Relaxed point defects in FeCo3B4 (Pm)

Each is one defect in a periodic cell, named by the atoms that it adds and removes. Nearby atoms may have rearranged, and its site needn't be the most stable one. Unless it was free, the lattice is the bulk crystal's, which may come from another functional.

Mg in place of one Fe atom (B48Co36Fe11Mg, net moment 9.4 μB), relaxed in r2SCAN:
96
Lattice="-7.7928 0 -5.1542 7.8948 0 -5.2442 -0.051 -9.0355 5.1992" pbc="T T T"
B 0.043 -1.548 -8.795
B -0.943 0 -8.435
Co 1.047 -3.025 -7.824
Co -2.879 0 -7.781
Co 1.014 0 -7.824
Co -0.92 -4.524 -7.054
Co 2.985 -1.502 -7.102
Co -0.923 -1.527 -7.004
B 1.07 -4.519 -6.333
B -2.851 -1.512 -6.302
B 1.068 -1.514 -6.321
B 5.79 0 -6.065
B 2.02 -3.013 -5.974
B -5.721 0 -5.993
B 2 0 -5.961
B -1.909 -3.023 -5.944
B -1.897 0 -5.939
Fe 0.07 -6.03 -5.192
Fe -3.864 -3.008 -5.179
Fe 0.065 -3.028 -5.196
Fe 3.988 -3.002 -5.229
Fe -3.847 0 -5.187
Fe 0.062 0 -5.188
Fe 3.944 0 -5.229
Co -1.914 -7.58 -4.456
Co 1.963 -7.58 -4.474
Co 2.007 -4.517 -4.462
Co 1.994 -1.511 -4.454
Co 5.929 -1.456 -4.501
Co -1.928 -4.519 -4.436
Co -5.88 -1.456 -4.429
Co -1.918 -1.516 -4.434
B -3.904 -4.518 -3.666
B 0.009 -4.524 -3.693
B 3.94 -4.517 -3.711
B -3.912 -1.506 -3.68
B 0.016 -1.509 -3.681
B 3.941 -1.504 -3.722
B -0.008 -7.488 -3.596
B 2.954 -6.017 -3.362
B 2.964 -3.018 -3.368
B 6.86 -3.019 -3.384
B 2.96 0 -3.358
B -4.88 -6.017 -3.323
B -0.984 -6.016 -3.339
B -4.89 -3.018 -3.317
B -0.967 -3.016 -3.335
B -4.906 0 -3.322
B -0.959 0 -3.336
Co -2.951 0 -2.65
Co -2.925 -6.023 -2.602
Co 0.996 -6.01 -2.625
Co 4.908 -6.027 -2.648
Co -2.936 -3.009 -2.603
Co 0.993 -3.027 -2.63
Co 4.919 -3.013 -2.647
Co 1.006 0 -2.587
Co -4.862 -7.507 -1.857
Co 2.934 -7.534 -1.903
Co -0.971 -4.512 -1.854
Co 2.958 -4.521 -1.876
Co 2.982 -1.528 -1.902
Co -0.974 -7.509 -1.805
Co -4.886 -4.515 -1.831
Co -0.97 -1.492 -1.848
B -6.76 -7.474 -1.151
B 4.911 -7.515 -1.182
B 4.944 -4.526 -1.159
B 1.084 -1.561 -1.196
B -2.902 -7.523 -1.103
B 1.017 -7.521 -1.122
B -2.899 -4.509 -1.114
B 1.019 -4.517 -1.134
B -2.933 -1.521 -1.137
B 1.969 -6.022 -0.775
B 5.896 -6.034 -0.79
B 1.973 -3.029 -0.766
B -5.871 -6.007 -0.721
B -1.96 -6.013 -0.745
B -1.948 -3.001 -0.745
Fe -3.915 -6.028 0.02
Fe 0.014 -6.008 0.003
Fe 3.937 -6.034 -0.03
Fe 0.019 -3.005 0.007
Mg -0.034 0 -0.049
Co 1.943 -7.525 0.745
Co 1.956 -4.518 0.737
Co -1.969 -7.52 0.765
Co -1.979 -4.517 0.763
B -3.963 -7.53 1.519
B -0.035 -7.526 1.519
B 3.89 -7.532 1.477
B -0.042 -4.511 1.506
B -1.018 -6.02 1.864
Co 0.942 -6.009 2.569
Co -1.022 -7.543 3.351

Mg in place of one Co atom (B48Co35Fe12Mg, net moment 11 μB), relaxed in r2SCAN:
96
Lattice="-7.7928 0 -5.1542 7.8948 0 -5.2442 -0.051 -9.0355 5.1992" pbc="T T T"
B 0.07 -1.484 -8.892
B -0.942 -0.011 -8.52
Co 1.046 -2.994 -7.835
Co -0.91 -4.509 -7.065
Co -0.923 -1.501 -7.055
Co 3.01 -1.525 -7.066
B 1.048 -4.511 -6.349
B -2.852 -1.511 -6.31
B 1.071 -1.514 -6.334
B 2.009 -3.025 -5.968
B -5.853 -0.035 -6.034
B 2.021 -0.006 -5.975
B 5.938 -0.002 -5.983
B -1.9 -3.01 -5.948
B -1.914 -0.001 -5.94
Fe 0.042 -8.978 -5.205
Fe 0.042 -6.081 -5.205
Fe -3.862 -3.001 -5.175
Fe 0.068 -3.021 -5.204
Fe 3.982 -3.022 -5.22
Fe 0.067 -0.009 -5.212
Fe 3.979 -0.011 -5.226
Co 1.996 -4.585 -4.472
Co 2 -1.519 -4.468
Co 5.923 -1.504 -4.476
Co -1.973 -7.53 -4.439
Mg 1.957 -7.53 -4.409
Co -1.921 -4.519 -4.431
Co -1.924 -1.513 -4.437
Co -5.847 -1.439 -4.427
B -3.911 -4.514 -3.664
B 0.019 -4.54 -3.693
B 3.952 -4.5 -3.711
B -3.892 -1.524 -3.666
B 0.017 -1.523 -3.702
B 3.932 -1.51 -3.708
B -0.136 -7.53 -3.624
B 2.952 -3.02 -3.367
B 6.881 -3 -3.38
B -0.962 -0.012 -3.354
B 2.952 -0.007 -3.37
B -4.891 -6.017 -3.325
B -0.993 -6.013 -3.321
B 3.047 -5.967 -3.27
B -4.892 -3.003 -3.322
B -0.963 -3.024 -3.335
B -4.797 -0.057 -3.225
Co 0.985 -0.016 -2.682
Co -2.951 -9.032 -2.583
Co 0.989 -9.021 -2.611
Co -2.951 -6.027 -2.583
Co 0.989 -6.039 -2.611
Co 4.952 -5.999 -2.616
Co -2.928 -3.019 -2.597
Co 0.995 -3.03 -2.636
Co 4.916 -3.004 -2.642
Co -2.892 -0.025 -2.571
Co 2.978 -7.53 -1.903
Co -0.974 -4.523 -1.856
Co 2.959 -4.498 -1.867
Co -0.961 -1.515 -1.865
Co 2.951 -1.519 -1.877
Co -4.92 -7.53 -1.814
Co -0.996 -7.53 -1.805
Co -4.893 -4.505 -1.832
B -6.875 -7.53 -1.202
B 4.949 -7.53 -1.16
B 0.997 -1.512 -1.15
B -2.928 -7.53 -1.094
B 1.026 -7.53 -1.137
B -2.903 -4.513 -1.111
B 1.02 -4.51 -1.135
B 4.953 -4.506 -1.146
B -2.891 -1.518 -1.101
B -5.904 -5.988 -0.835
B 1.97 -6.017 -0.776
B 5.887 -6.022 -0.784
B 1.958 -2.999 -0.769
B -1.965 -6.022 -0.741
B -1.951 -3.014 -0.749
Fe -3.928 -9.01 0.032
Fe -3.928 -6.049 0.032
Fe 0.016 -6.015 -0.013
Fe 3.928 -6.013 -0.026
Fe 0.017 -3.002 -0.004
Co 1.948 -7.53 0.723
Co 1.949 -4.505 0.731
Co -1.964 -7.53 0.759
Co -1.975 -4.511 0.762
B -0.027 -7.53 1.489
B 3.871 -7.53 1.483
B -0.034 -4.501 1.497
B -3.836 -7.53 1.59
B -1.013 -6.011 1.845
Co 0.934 -6.007 2.518
Co -1.027 -7.53 3.308

Mg in place of one B atom (B47Co36Fe12Mg, net moment 14 μB), relaxed in r2SCAN:
96
Lattice="-7.7928 0 -5.1542 7.8948 0 -5.2442 -0.051 -9.0355 5.1992" pbc="T T T"
B 0.042 -1.516 -8.886
Co 1.032 -2.989 -7.812
Co -0.91 -4.509 -7.059
Co 3.037 -1.64 -6.979
Co -0.96 -1.548 -7.041
B 1.062 -4.506 -6.354
B -2.855 -1.516 -6.316
B 1.069 -1.527 -6.299
B -1.892 -3.022 -5.95
B 2.008 -3.032 -5.933
Fe 0.032 -5.992 -5.226
Fe -3.833 -3.052 -5.194
Fe 0.072 -3.024 -5.189
Fe 3.999 -3.04 -5.194
Fe 0.101 -9.034 -5.147
Co 1.962 -7.292 -4.575
Co 1.995 -4.558 -4.464
Co -5.883 -1.742 -4.53
Co 2.006 -1.49 -4.455
Co 5.914 -1.51 -4.493
Co -1.93 -7.523 -4.448
Co -1.908 -4.521 -4.431
Co -1.906 -1.514 -4.447
B -0.009 -7.517 -3.687
B -3.901 -4.523 -3.657
B 0.019 -4.525 -3.683
B 3.943 -4.509 -3.702
B -3.802 -1.591 -3.674
B 0.025 -1.503 -3.685
B 3.936 -1.507 -3.706
B 2.953 -3.016 -3.359
B 6.869 -3.012 -3.382
B -1.038 -9.034 -3.347
Mg 2.646 -9.034 -3.348
B -4.891 -6.017 -3.314
B -0.975 -6.02 -3.337
B 2.986 -6.024 -3.341
B -4.858 -3.008 -3.296
B -0.951 -3.018 -3.335
Co 4.952 -5.995 -2.651
Co -2.936 -9.034 -2.609
Co -2.94 -6.013 -2.595
Co 0.981 -6.043 -2.613
Co -2.891 -3.038 -2.606
Co 0.999 -3.017 -2.643
Co 4.903 -3.02 -2.64
Co 0.713 -9.034 -2.428
Co -0.961 -4.524 -1.86
Co 2.955 -4.545 -1.881
Co -0.948 -1.506 -1.853
Co 2.954 -1.5 -1.874
Co -4.89 -7.533 -1.829
Co -1.011 -7.485 -1.841
Co 2.986 -7.393 -1.779
Co -4.889 -4.488 -1.836
B 4.957 -7.528 -1.172
B 1.011 -4.526 -1.155
B 4.956 -4.519 -1.159
B 1.014 -1.504 -1.18
B -6.829 -7.528 -1.134
B -2.906 -7.517 -1.116
B 1.018 -7.506 -1.1
B -2.887 -4.514 -1.114
B -2.886 -1.505 -1.127
B 1.988 -3.051 -0.851
B -1.946 -9.034 -0.764
B 2.025 -9.034 -0.824
B 5.91 -9.034 -0.805
B -5.857 -5.982 -0.805
B -1.943 -6.01 -0.751
B 5.885 -6.018 -0.803
B -1.959 -3.014 -0.758
B 1.957 -6 -0.734
B -5.859 -9.034 -0.643
Fe -3.867 -9.034 -0.012
Fe 0.011 -9.034 -0.004
Fe 3.941 -9.034 -0.049
Fe -3.884 -5.981 0.005
Fe 0.021 -6.008 0.01
Fe 3.948 -5.993 0.005
Fe -0.019 -3.041 -0.027
Co 1.955 -7.542 0.745
Co 1.944 -4.474 0.735
Co -1.957 -7.518 0.753
Co -1.959 -4.511 0.769
B -0.026 -7.529 1.514
B 3.885 -7.525 1.493
B -3.854 -7.442 1.525
B -0.032 -4.508 1.516
B 2.908 -9.034 1.842
B -0.996 -9.034 1.87
B -1.002 -6.015 1.864
Co -2.931 -9.034 2.563
Co 0.957 -9.034 2.598
Co 0.948 -6.016 2.556
Co -0.999 -7.527 3.347
